Relaxed structures: P-4m2 AlInP2(100) [zincblende (110)] on R-3m RbTmS2(0001)

6 cells of AlInP2(100) on 10 of RbTmS2(0001), with [011] along [1-100]; the film is strained by +1.5% and −0.9% in the plane and +0.0% along its normal. The learned potential PET-MAD placed the film on the substrate, for up to three pairs of terminations. DFT then relaxed up to 6 Å on each side of the interface, with the rest of the substrate held and the rest of the film rigid, and the same atoms of each slab alone.

The interface (30 Al, 30 In, 60 P, 30 Rb, 60 S and 30 Tm atoms), relaxed in r2SCAN+rVV10:
240
Lattice="-5.9726 -3.4483 0 9.9543 -17.2414 0 0 0 57.6" pbc="T T F"
Rb 5.951 -17.254 6.823
Rb 3.961 -13.806 6.823
Rb 1.97 -10.357 6.823
Rb -0.021 -6.909 6.823
Rb -2.012 -3.461 6.823
S 3.979 -18.39 8.909
S 1.988 -14.941 8.909
S 5.967 -14.944 8.891
S -0.002 -11.493 8.909
S 3.976 -11.495 8.891
S -1.993 -8.045 8.909
S 1.986 -8.047 8.891
S -3.984 -4.597 8.909
S -0.005 -4.599 8.891
S -1.996 -1.15 8.891
Tm 3.961 -16.102 10.408
Tm 7.973 -16.087 10.377
Tm 1.97 -12.654 10.408
Tm 5.982 -12.639 10.377
Tm -0.021 -9.206 10.408
Tm 3.991 -9.191 10.377
Tm -2.012 -5.757 10.408
Tm 2 -5.742 10.377
Tm -4.003 -2.309 10.408
Tm 0.009 -2.294 10.377
S 5.981 -17.233 11.902
S 9.94 -17.247 11.903
S 3.99 -13.785 11.902
S 7.949 -13.799 11.903
S 5.959 -10.35 11.903
S 2 -10.337 11.902
S 0.009 -6.889 11.902
S 3.968 -6.902 11.903
S 1.977 -3.454 11.903
S -1.982 -3.44 11.902
Rb 3.982 -18.391 14.225
Rb 1.991 -14.943 14.225
Rb 5.973 -14.943 14.225
Rb 0 -11.494 14.225
Rb 3.982 -11.494 14.225
Rb -1.991 -8.046 14.225
Rb 1.991 -8.046 14.225
Rb -3.982 -4.598 14.225
Rb 0 -4.598 14.225
Rb -1.991 -1.149 14.225
S 3.982 -16.092 16.575
S 7.963 -16.092 16.575
S 1.991 -12.644 16.575
S 5.973 -12.644 16.575
S 0 -9.195 16.575
S 3.982 -9.195 16.575
S -1.991 -5.747 16.575
S 1.991 -5.747 16.575
S -3.982 -2.299 16.575
S 0 -2.299 16.575
Tm 5.973 -17.241 18.027
Tm 3.982 -13.793 18.027
Tm 7.963 -13.793 18.027
Tm 1.991 -10.345 18.027
Tm 5.973 -10.345 18.027
Tm 0 -6.897 18.027
Tm 3.982 -6.896 18.027
Tm -1.991 -3.448 18.027
Tm 1.991 -3.448 18.027
Tm 0 0 18.027
S 3.982 -18.391 19.481
S 1.991 -14.943 19.481
S 5.973 -14.943 19.481
S 0 -11.494 19.481
S 3.982 -11.494 19.481
S -1.991 -8.046 19.481
S 1.991 -8.046 19.481
S -3.982 -4.598 19.481
S 0 -4.598 19.481
S -1.991 -1.149 19.481
Rb 3.982 -16.092 21.83
Rb 7.963 -16.092 21.83
Rb 1.991 -12.644 21.83
Rb 5.973 -12.644 21.83
Rb 0 -9.195 21.83
Rb 3.982 -9.195 21.83
Rb -1.991 -5.747 21.83
Rb 1.991 -5.747 21.83
Rb -3.982 -2.299 21.83
Rb 0 -2.299 21.83
S 5.959 -17.252 24.167
S 1.997 -17.242 24.164
S 0.004 -13.786 24.161
S 3.969 -13.797 24.156
S -1.983 -10.334 24.173
S 1.98 -10.349 24.163
S -3.968 -6.893 24.179
S -0.014 -6.901 24.175
S -1.997 -3.456 24.169
S -5.962 -3.445 24.172
Tm 1.969 -14.95 25.643
Tm 5.982 -14.935 25.62
Tm 3.994 -11.487 25.62
Tm 2.007 -8.036 25.629
Tm 0.016 -4.59 25.639
Tm -1.976 -1.142 25.629
Tm 3.959 -18.405 25.654
Tm -0.014 -11.505 25.652
Tm -2.007 -8.052 25.671
Tm -3.989 -4.608 25.664
S 3.969 -16.074 27.053
S 7.951 -16.095 27.072
S 2.002 -12.65 27.071
S 5.966 -12.646 27.054
S 0.013 -9.201 27.071
S 3.984 -9.199 27.06
S 1.987 -5.754 27.077
S -1.979 -5.73 27.101
S -3.971 -2.303 27.075
S 0.001 -2.294 27.062
Rb 5.869 -17.26 29.167
Rb 4.019 -13.771 29.23
Rb 2.023 -10.363 29.207
Rb -0.009 -6.949 29.221
Rb -1.914 -3.364 29.268
P 3.039 -15.908 32.343
P 5.312 -10.759 32.34
P 6.677 -17.642 32.44
P 1.682 -8.975 32.41
P -1.947 -7.283 32.368
P 0.346 -2.139 32.355
Al 8.934 -17.61 33.093
Al 5.261 -15.88 33.131
Al 1.589 -14.183 33.068
Al 3.943 -8.983 33.077
Al -3.386 -5.559 33.086
Al 0.27 -7.243 33.157
In 2.471 -17.215 34.498
In 4.767 -12.047 34.506
In 1.13 -10.34 34.523
In -2.506 -8.606 34.511
In -0.208 -3.423 34.519
In 6.106 -18.97 34.555
P 3.628 -19.488 34.685
P 5.963 -14.299 34.691
P 2.289 -12.611 34.661
P -1.346 -10.875 34.679
P 0.986 -5.671 34.712
P -2.683 -3.991 34.677
P 6.69 -17.562 36.613
P 3.041 -15.843 36.597
P 5.357 -10.674 36.599
P 1.713 -8.948 36.602
P -1.934 -7.225 36.603
P 0.382 -2.047 36.605
Al 9.058 -17.254 36.667
Al 5.41 -15.525 36.664
Al 1.756 -13.809 36.659
Al 4.082 -8.637 36.665
Al 0.434 -6.912 36.672
Al -3.219 -5.193 36.667
P 3.612 -19.503 38.641
In 6.088 -18.97 38.642
In 2.438 -17.246 38.642
P 5.935 -14.33 38.641
P 2.285 -12.606 38.641
In 4.76 -12.073 38.642
P -1.365 -10.882 38.641
In 1.11 -10.349 38.642
In -2.54 -8.625 38.642
P 0.958 -5.71 38.641
P -2.692 -3.986 38.641
In -0.217 -3.453 38.642
P 6.711 -17.545 40.641
Al 9.071 -17.242 40.641
P 3.061 -15.82 40.641
Al 5.421 -15.518 40.641
Al 1.771 -13.794 40.641
P 5.384 -10.648 40.641
P 1.734 -8.924 40.641
Al 4.094 -8.622 40.641
P -1.916 -7.2 40.641
Al 0.444 -6.898 40.641
Al -3.206 -5.174 40.641
P 0.407 -2.027 40.641
P 3.612 -19.503 42.64
In 6.088 -18.97 42.642
In 2.438 -17.246 42.642
P 5.935 -14.33 42.64
P 2.285 -12.606 42.64
In 4.76 -12.073 42.642
P -1.365 -10.882 42.64
In 1.11 -10.349 42.642
In -2.54 -8.625 42.642
P 0.958 -5.71 42.64
P -2.692 -3.986 42.64
In -0.217 -3.453 42.642
P 6.711 -17.545 44.641
Al 9.071 -17.242 44.64
P 3.061 -15.82 44.641
Al 5.421 -15.518 44.64
Al 1.771 -13.794 44.64
P 5.384 -10.648 44.641
P 1.734 -8.924 44.641
Al 4.094 -8.622 44.64
P -1.916 -7.2 44.641
Al 0.444 -6.898 44.64
Al -3.206 -5.174 44.64
P 0.407 -2.027 44.641
In 6.088 -18.988 46.607
In 2.438 -17.264 46.607
In 4.76 -12.092 46.607
In 1.111 -10.368 46.607
In -2.539 -8.644 46.607
In -0.217 -3.471 46.607
P 3.608 -19.532 46.652
P 5.931 -14.36 46.652
P 2.281 -12.635 46.652
P -1.369 -10.911 46.652
P 0.954 -5.739 46.652
P -2.696 -4.015 46.652
P 6.691 -17.558 48.647
P 3.041 -15.834 48.647
P 5.364 -10.661 48.647
P 1.714 -8.937 48.647
P -1.936 -7.213 48.647
P 0.387 -2.041 48.647
Al 9.05 -17.259 48.692
Al 5.4 -15.535 48.692
Al 1.75 -13.811 48.692
Al 4.073 -8.639 48.692
Al 0.423 -6.915 48.692
Al -3.227 -5.19 48.692
In 5.923 -19.353 50.203
In 2.273 -17.629 50.203
In 4.596 -12.457 50.203
In 0.946 -10.733 50.203
In -2.704 -9.008 50.203
In -0.381 -3.836 50.203
P 3.537 -19.683 50.777
P 5.86 -14.51 50.777
P 2.21 -12.786 50.777
P -1.44 -11.062 50.777
P 0.883 -5.889 50.777
P -2.767 -4.165 50.777

The strained slab of P-4m2 AlInP2(100) [zincblende (110)] alone (30 Al, 30 In and 60 P atoms), relaxed in r2SCAN+rVV10:
120
Lattice="-5.9726 -3.4483 0 9.9543 -17.2414 0 0 0 32" pbc="T T F"
P 6.656 -17.648 6.815
P 3.007 -15.922 6.815
P 5.329 -10.751 6.817
P 1.68 -9.027 6.816
P -1.969 -7.303 6.816
P 0.354 -2.132 6.816
Al 8.91 -17.591 7.481
Al 5.262 -15.864 7.48
Al 1.61 -14.14 7.481
Al 3.934 -8.967 7.481
Al 0.285 -7.244 7.479
Al -3.365 -5.52 7.481
In 6.094 -18.965 8.939
In 2.445 -17.24 8.938
In 4.766 -12.069 8.94
In 1.119 -10.345 8.939
In -2.531 -8.622 8.94
In -0.209 -3.449 8.94
P 3.624 -19.493 9.1
P 5.949 -14.319 9.1
P 2.298 -12.597 9.1
P -1.351 -10.873 9.102
P 0.972 -5.7 9.101
P -2.679 -3.974 9.101
P 6.69 -17.574 11.022
P 3.041 -15.851 11.022
P 5.363 -10.679 11.023
P 1.713 -8.955 11.023
P -1.936 -7.228 11.022
P 0.385 -2.059 11.021
Al 9.056 -17.268 11.076
Al 5.405 -15.542 11.075
Al 1.756 -13.819 11.077
Al 4.078 -8.646 11.078
Al 0.43 -6.923 11.077
Al -3.222 -5.199 11.077
P 3.612 -19.513 13.049
P 5.935 -14.34 13.049
P 2.285 -12.616 13.049
P -1.365 -10.892 13.049
P 0.957 -5.719 13.049
P -2.692 -3.995 13.049
In 6.087 -18.98 13.05
In 2.437 -17.255 13.05
In 4.76 -12.083 13.05
In 1.11 -10.359 13.05
In -2.54 -8.635 13.05
In -0.217 -3.462 13.05
P 6.711 -17.554 15.05
Al 9.071 -17.252 15.049
P 3.061 -15.83 15.05
Al 5.421 -15.528 15.049
Al 1.771 -13.804 15.049
P 5.384 -10.658 15.05
P 1.734 -8.934 15.05
Al 4.093 -8.632 15.049
P -1.916 -7.209 15.05
Al 0.444 -6.907 15.049
Al -3.206 -5.183 15.049
P 0.407 -2.037 15.05
P 3.612 -19.513 17.049
In 6.087 -18.98 17.05
In 2.437 -17.255 17.05
P 5.935 -14.34 17.049
P 2.285 -12.616 17.049
In 4.76 -12.083 17.05
P -1.365 -10.892 17.049
In 1.11 -10.359 17.05
In -2.54 -8.635 17.05
P 0.957 -5.719 17.049
P -2.692 -3.995 17.049
In -0.217 -3.462 17.05
P 6.711 -17.554 19.05
Al 9.071 -17.252 19.049
P 3.061 -15.83 19.05
Al 5.421 -15.528 19.049
Al 1.771 -13.804 19.049
P 5.384 -10.658 19.05
P 1.734 -8.934 19.05
Al 4.093 -8.632 19.049
P -1.916 -7.209 19.05
Al 0.444 -6.907 19.049
Al -3.206 -5.183 19.049
P 0.407 -2.037 19.05
In 6.087 -18.998 21.016
In 2.438 -17.274 21.016
In 4.76 -12.101 21.016
In 1.11 -10.377 21.016
In -2.54 -8.653 21.016
In -0.217 -3.481 21.016
P 3.608 -19.542 21.061
P 5.931 -14.369 21.061
P 2.281 -12.645 21.061
P -1.369 -10.921 21.061
P 0.954 -5.749 21.061
P -2.696 -4.024 21.061
P 6.691 -17.568 23.055
Al 9.05 -17.269 23.101
P 3.041 -15.844 23.055
Al 5.4 -15.545 23.101
Al 1.75 -13.821 23.101
P 5.364 -10.671 23.055
P 1.714 -8.947 23.055
Al 4.072 -8.648 23.101
P -1.936 -7.223 23.055
Al 0.423 -6.924 23.101
Al -3.227 -5.2 23.101
P 0.387 -2.05 23.055
In 5.923 -19.363 24.612
In 2.273 -17.639 24.612
In 4.595 -12.466 24.612
In 0.946 -10.742 24.612
In -2.704 -9.018 24.612
In -0.382 -3.846 24.612
P 3.537 -19.692 25.185
P 5.86 -14.52 25.185
P 2.21 -12.796 25.185
P -1.44 -11.072 25.185
P 0.883 -5.899 25.185
P -2.767 -4.175 25.185

The interface (30 Al, 30 In, 60 P, 30 Rb, 60 S and 30 Tm atoms), relaxed in r2SCAN+rVV10:
240
Lattice="-5.9726 -3.4483 0 9.9543 -17.2414 0 0 0 57.6" pbc="T T F"
Rb 5.951 -17.254 6.844
Rb 3.961 -13.806 6.844
Rb 1.97 -10.357 6.844
Rb -0.021 -6.909 6.844
Rb -2.012 -3.461 6.844
S 3.979 -18.39 8.931
S 1.988 -14.941 8.931
S 5.967 -14.944 8.912
S -0.002 -11.493 8.931
S 3.976 -11.495 8.912
S -1.993 -8.045 8.931
S 1.986 -8.047 8.912
S -3.984 -4.597 8.931
S -0.005 -4.599 8.912
S -1.996 -1.15 8.912
Tm 3.961 -16.102 10.43
Tm 7.973 -16.087 10.399
Tm 1.97 -12.654 10.43
Tm 5.982 -12.639 10.399
Tm -0.021 -9.206 10.43
Tm 3.991 -9.191 10.399
Tm -2.012 -5.757 10.43
Tm 2 -5.742 10.399
Tm -4.003 -2.309 10.43
Tm 0.009 -2.294 10.399
S 5.981 -17.233 11.924
S 9.94 -17.247 11.924
S 3.99 -13.785 11.924
S 7.949 -13.799 11.924
S 5.959 -10.35 11.924
S 2 -10.337 11.924
S 0.009 -6.889 11.924
S 3.968 -6.902 11.924
S 1.977 -3.454 11.924
S -1.982 -3.44 11.924
Rb 3.982 -18.391 14.247
Rb 1.991 -14.943 14.247
Rb 5.973 -14.943 14.247
Rb 0 -11.494 14.247
Rb 3.982 -11.494 14.247
Rb -1.991 -8.046 14.247
Rb 1.991 -8.046 14.247
Rb -3.982 -4.598 14.247
Rb 0 -4.598 14.247
Rb -1.991 -1.149 14.247
S 3.982 -16.092 16.596
S 7.963 -16.092 16.596
S 1.991 -12.644 16.596
S 5.973 -12.644 16.596
S 0 -9.195 16.596
S 3.982 -9.195 16.596
S -1.991 -5.747 16.596
S 1.991 -5.747 16.596
S -3.982 -2.299 16.596
S 0 -2.299 16.596
Tm 5.973 -17.241 18.049
Tm 3.982 -13.793 18.049
Tm 7.963 -13.793 18.049
Tm 1.991 -10.345 18.049
Tm 5.973 -10.345 18.049
Tm 0 -6.897 18.049
Tm 3.982 -6.896 18.049
Tm -1.991 -3.448 18.049
Tm 1.991 -3.448 18.049
Tm 0 0 18.049
S 3.982 -18.391 19.502
S 1.991 -14.943 19.502
S 5.973 -14.943 19.502
S 0 -11.494 19.502
S 3.982 -11.494 19.502
S -1.991 -8.046 19.502
S 1.991 -8.046 19.502
S -3.982 -4.598 19.502
S 0 -4.598 19.502
S -1.991 -1.149 19.502
Rb 3.982 -16.092 21.852
Rb 7.963 -16.092 21.852
Rb 1.991 -12.644 21.852
Rb 5.973 -12.644 21.852
Rb 0 -9.195 21.852
Rb 3.982 -9.195 21.852
Rb -1.991 -5.747 21.852
Rb 1.991 -5.747 21.852
Rb -3.982 -2.299 21.852
Rb 0 -2.299 21.852
S 1.999 -17.235 24.183
S 5.964 -17.246 24.184
S 0.006 -13.784 24.186
S 3.971 -13.793 24.18
S -1.983 -10.335 24.198
S 1.981 -10.348 24.19
S -3.971 -6.895 24.202
S -0.014 -6.902 24.206
S -1.996 -3.458 24.191
S -5.959 -3.444 24.189
Tm 5.987 -14.929 25.636
Tm 3.998 -11.485 25.642
Tm -1.972 -1.14 25.64
Tm 3.965 -18.398 25.663
Tm 1.973 -14.949 25.663
Tm -0.014 -11.503 25.673
Tm -2.01 -8.055 25.69
Tm 2.008 -8.036 25.653
Tm -3.993 -4.609 25.678
Tm 0.016 -4.589 25.662
S 3.977 -16.071 27.077
S 7.964 -16.088 27.081
S 2.003 -12.65 27.097
S 5.972 -12.644 27.08
S 0.011 -9.201 27.099
S 3.987 -9.197 27.089
S 1.986 -5.753 27.105
S -1.986 -5.735 27.121
S -3.974 -2.299 27.086
S -0.001 -2.292 27.089
Rb 5.924 -17.241 29.143
Rb 4.02 -13.76 29.231
Rb 2.027 -10.369 29.209
Rb -0.014 -6.941 29.215
Rb -1.955 -3.383 29.248
P 6.187 -17.916 32.449
P 2.529 -16.193 32.351
P 4.804 -11.029 32.355
P 1.19 -9.245 32.418
P -2.446 -7.574 32.364
P -0.152 -2.408 32.384
In 1.23 -14.153 32.918
In 3.599 -8.939 32.946
In -3.731 -5.532 32.939
In 8.589 -17.565 32.959
In 4.9 -15.863 33.007
In -0.091 -7.217 33.048
P 3.357 -19.226 34.527
Al 5.723 -18.944 34.513
Al 2.076 -17.188 34.459
P 5.68 -14.049 34.522
P 2.005 -12.36 34.493
Al 4.371 -12.03 34.461
P -1.618 -10.613 34.522
Al 0.746 -10.313 34.481
Al -2.896 -8.575 34.467
P -2.963 -3.742 34.514
Al -0.6 -3.403 34.483
P 0.709 -5.417 34.551
P 6.231 -17.762 36.53
P 2.578 -16.043 36.513
In 5.056 -15.498 36.549
In 1.403 -13.78 36.544
P 4.894 -10.878 36.508
P 1.256 -9.152 36.519
P -2.394 -7.428 36.517
P -0.08 -2.248 36.52
In 8.708 -17.224 36.552
In 3.735 -8.609 36.55
In 0.085 -6.889 36.562
In -3.569 -5.168 36.553
P 3.353 -19.239 38.533
Al 5.713 -18.937 38.532
Al 2.063 -17.213 38.532
P 5.676 -14.067 38.533
P 2.026 -12.343 38.533
Al 4.386 -12.041 38.532
P -1.624 -10.619 38.533
Al 0.736 -10.316 38.532
Al -2.914 -8.592 38.532
P 0.699 -5.446 38.533
P -2.951 -3.722 38.533
Al -0.591 -3.42 38.532
P 6.227 -17.749 40.532
In 8.702 -17.216 40.533
P 2.577 -16.025 40.532
In 5.052 -15.492 40.533
In 1.402 -13.768 40.533
P 4.9 -10.853 40.532
P 1.25 -9.129 40.532
In 3.725 -8.595 40.533
P -2.4 -7.404 40.532
In 0.075 -6.871 40.533
In -3.575 -5.147 40.533
P -0.077 -2.232 40.532
P 3.353 -19.239 42.533
Al 5.713 -18.937 42.532
Al 2.063 -17.213 42.532
P 5.676 -14.067 42.533
P 2.026 -12.343 42.533
Al 4.386 -12.041 42.532
P -1.624 -10.619 42.533
Al 0.736 -10.316 42.532
Al -2.914 -8.592 42.532
P 0.699 -5.446 42.533
P -2.951 -3.722 42.533
Al -0.591 -3.42 42.532
P 6.227 -17.749 44.532
In 8.702 -17.216 44.533
P 2.577 -16.025 44.532
In 5.052 -15.492 44.533
In 1.402 -13.768 44.533
P 4.9 -10.853 44.532
P 1.25 -9.129 44.532
In 3.725 -8.595 44.533
P -2.4 -7.404 44.532
In 0.075 -6.871 44.533
In -3.575 -5.147 44.533
P -0.077 -2.232 44.532
Al 5.691 -18.948 46.503
Al 2.041 -17.224 46.503
Al 4.364 -12.051 46.503
Al 0.714 -10.327 46.503
Al -2.936 -8.603 46.503
Al -0.614 -3.431 46.503
P 3.325 -19.257 46.561
P 5.647 -14.084 46.561
P 1.998 -12.36 46.561
P -1.652 -10.636 46.561
P 0.67 -5.464 46.561
P -2.98 -3.739 46.561
P 6.229 -17.721 48.479
P 2.58 -15.997 48.479
P 4.902 -10.824 48.479
P 1.252 -9.1 48.479
P -2.398 -7.376 48.479
P -0.075 -2.204 48.479
In 8.697 -17.196 48.645
In 5.047 -15.472 48.645
In 1.397 -13.748 48.645
In 3.72 -8.575 48.645
In 0.07 -6.851 48.645
In -3.58 -5.127 48.645
Al 5.539 -19.266 50.095
Al 7.862 -14.094 50.095
Al 4.212 -12.37 50.095
Al 0.562 -10.646 50.095
Al 2.885 -5.473 50.095
Al -0.765 -3.749 50.095
P 3.287 -19.323 50.763
P 5.609 -14.151 50.763
P 1.959 -12.427 50.763
P -1.691 -10.703 50.763
P 0.632 -5.53 50.763
P -3.018 -3.806 50.763

The strained slab of P-4m2 AlInP2(100) [zincblende (110)] alone (30 Al, 30 In and 60 P atoms), relaxed in r2SCAN+rVV10:
120
Lattice="-5.9726 -3.4483 0 9.9543 -17.2414 0 0 0 32" pbc="T T F"
P 6.168 -17.909 6.814
P 2.518 -16.184 6.813
P 4.841 -11.012 6.814
P 1.191 -9.288 6.813
P -2.459 -7.564 6.813
P -0.136 -2.391 6.813
In 8.558 -17.57 7.372
In 4.908 -15.846 7.372
In 1.258 -14.122 7.372
In 3.581 -8.95 7.372
In -0.069 -7.225 7.372
In -3.719 -5.501 7.372
P 3.355 -19.229 8.942
Al 5.72 -18.922 8.897
Al 2.07 -17.197 8.897
P 5.678 -14.057 8.942
P 2.028 -12.332 8.943
Al 4.393 -12.025 8.897
P -1.622 -10.608 8.942
Al 0.743 -10.301 8.897
Al -2.907 -8.576 8.897
P 0.701 -5.436 8.942
P -2.949 -3.712 8.942
Al -0.584 -3.404 8.897
P 6.233 -17.758 10.944
P 2.584 -16.034 10.944
P 4.906 -10.861 10.944
P 1.256 -9.137 10.944
P -2.393 -7.413 10.944
P -0.071 -2.24 10.944
In 8.714 -17.214 10.973
In 5.064 -15.49 10.973
In 1.414 -13.766 10.973
In 3.737 -8.593 10.973
In 0.087 -6.869 10.973
In -3.563 -5.145 10.973
P 3.359 -19.222 12.956
Al 5.718 -18.92 12.955
Al 2.068 -17.196 12.955
P 5.682 -14.05 12.956
P 2.032 -12.326 12.956
Al 4.391 -12.024 12.955
P -1.618 -10.602 12.956
Al 0.741 -10.3 12.955
Al -2.909 -8.576 12.955
P 0.704 -5.429 12.956
P -2.946 -3.705 12.956
Al -0.586 -3.403 12.955
P 6.232 -17.732 14.955
In 8.708 -17.199 14.956
P 2.583 -16.008 14.955
In 5.058 -15.475 14.956
In 1.408 -13.751 14.956
P 4.905 -10.836 14.955
P 1.255 -9.112 14.955
In 3.731 -8.579 14.956
P -2.395 -7.388 14.955
In 0.081 -6.855 14.956
In -3.569 -5.13 14.956
P -0.072 -2.215 14.955
P 3.359 -19.222 16.956
Al 5.718 -18.92 16.955
Al 2.068 -17.196 16.955
P 5.682 -14.05 16.956
P 2.032 -12.326 16.956
Al 4.391 -12.024 16.955
P -1.618 -10.602 16.956
Al 0.741 -10.3 16.955
Al -2.909 -8.576 16.955
P 0.704 -5.429 16.956
P -2.946 -3.705 16.956
Al -0.586 -3.403 16.955
P 6.232 -17.732 18.955
In 8.708 -17.199 18.956
P 2.583 -16.008 18.955
In 5.058 -15.475 18.956
In 1.408 -13.751 18.956
P 4.905 -10.836 18.955
P 1.255 -9.112 18.955
In 3.731 -8.579 18.956
P -2.395 -7.388 18.955
In 0.081 -6.855 18.956
In -3.569 -5.13 18.956
P -0.072 -2.215 18.955
Al 5.696 -18.931 20.926
Al 2.046 -17.207 20.926
Al 4.369 -12.034 20.926
Al 0.719 -10.31 20.926
Al -2.931 -8.586 20.926
Al -0.608 -3.414 20.926
P 3.33 -19.24 20.984
P 5.653 -14.067 20.984
P 2.003 -12.343 20.984
P -1.647 -10.619 20.984
P 0.676 -5.447 20.984
P -2.974 -3.723 20.984
P 6.235 -17.704 22.902
P 2.585 -15.98 22.902
P 4.908 -10.807 22.902
P 1.258 -9.083 22.902
P -2.392 -7.359 22.902
P -0.069 -2.187 22.902
In 8.702 -17.179 23.068
In 5.053 -15.455 23.068
In 1.403 -13.731 23.068
In 3.725 -8.559 23.068
In 0.075 -6.834 23.068
In -3.575 -5.11 23.068
Al 5.545 -19.25 24.518
Al 7.868 -14.077 24.518
Al 4.218 -12.353 24.518
Al 0.568 -10.629 24.518
Al 2.89 -5.457 24.518
Al -0.759 -3.732 24.518
P 3.292 -19.307 25.186
P 5.615 -14.134 25.186
P 1.965 -12.41 25.186
P -1.685 -10.686 25.186
P 0.638 -5.514 25.186
P -3.012 -3.789 25.186
